Relaxed surfaces of Ba2HfNb4O9 (P4/mmm)

Miller indices refer to the conventional cell with roughly a = 4.2 Å, c = 12.4 Å. A slab's termination, or an adsorbate's site, needn't be the most stable one. Unless it was free, the lattice is the bulk crystal's, which may come from another functional.

A (001) slab with Ba2HfO4 beyond the crystal's formula (Ba4Hf2Nb4O13), relaxed in r2SCAN:
23
Lattice="4.1865 0 0 0 4.1865 0 0 0 32.3609" pbc="T T F"
O 2.093 2.093 7.904
Ba 0 0 8.026
Hf 2.093 2.093 9.936
O 2.093 0 9.958
O 0 2.093 9.958
Ba 0 0 12.077
O 2.093 2.093 12.06
O 2.093 0 14.067
O 0 2.093 14.067
Nb 2.093 2.093 14.156
O 0 0 16.18
Nb 2.093 0 16.18
Nb 0 2.093 16.18
Nb 2.093 2.093 18.205
O 2.093 0 18.294
O 0 2.093 18.294
Ba 0 0 20.283
O 2.093 2.093 20.301
O 2.093 0 22.403
O 0 2.093 22.403
Hf 2.093 2.093 22.425
Ba 0 0 24.335
O 2.093 2.093 24.457

A (001) slab with HfO2 beyond the crystal's formula (Ba2Hf2Nb4O11), relaxed in r2SCAN:
19
Lattice="4.1865 0 0 0 4.1865 0 0 0 28.2032" pbc="T T F"
O 2.093 0 7.962
O 0 2.093 7.962
Hf 2.093 2.093 8.014
Ba 0 0 9.861
O 2.093 2.093 9.968
O 2.093 0 11.996
O 0 2.093 11.996
Nb 2.093 2.093 12.09
O 0 0 14.102
Nb 2.093 0 14.102
Nb 0 2.093 14.102
Nb 2.093 2.093 16.113
O 2.093 0 16.208
O 0 2.093 16.208
O 2.093 2.093 18.235
Ba 0 0 18.343
O 2.093 0 20.242
O 0 2.093 20.242
Hf 2.093 2.093 20.189

A (001) slab with Ba2Nb4O7 beyond the crystal's formula (Ba4HfNb8O16), relaxed in r2SCAN:
29
Lattice="4.1865 0 0 0 4.1865 0 0 0 36.4687" pbc="T T F"
O 2.093 2.093 7.938
Ba 0 0 8.07
O 2.093 0 9.909
O 0 2.093 9.909
Nb 2.093 2.093 9.984
O 0 0 12.02
Nb 2.093 0 12.043
Nb 0 2.093 12.043
O 2.093 0 14.147
O 0 2.093 14.147
Nb 2.093 2.093 14.051
Ba 0 0 16.167
O 2.093 2.093 16.155
O 2.093 0 18.234
O 0 2.093 18.234
Hf 2.093 2.093 18.234
Ba 0 0 20.302
O 2.093 2.093 20.314
O 2.093 0 22.322
O 0 2.093 22.322
Nb 2.093 2.093 22.418
O 0 0 24.449
Nb 2.093 0 24.426
Nb 0 2.093 24.426
Nb 2.093 2.093 26.485
O 2.093 0 26.559
O 0 2.093 26.559
Ba 0 0 28.398
O 2.093 2.093 28.53

A (001) slab with Nb4O5 beyond the crystal's formula (Ba2HfNb8O14), relaxed in r2SCAN:
25
Lattice="4.1865 0 0 0 4.1865 0 0 0 32.4271" pbc="T T F"
O 2.093 0 7.935
O 0 2.093 7.935
Nb 2.093 2.093 8.033
O 0 0 10.044
Nb 2.093 0 9.989
Nb 0 2.093 9.989
Nb 2.093 2.093 12.044
O 2.093 0 12.126
O 0 2.093 12.126
Ba 0 0 14.14
O 2.093 2.093 14.136
O 2.093 0 16.214
O 0 2.093 16.214
Hf 2.093 2.093 16.214
Ba 0 0 18.287
O 2.093 2.093 18.291
O 2.093 0 20.301
O 0 2.093 20.301
Nb 2.093 2.093 20.383
O 0 0 22.383
Nb 2.093 0 22.438
Nb 0 2.093 22.438
Nb 2.093 2.093 24.394
O 2.093 0 24.492
O 0 2.093 24.492
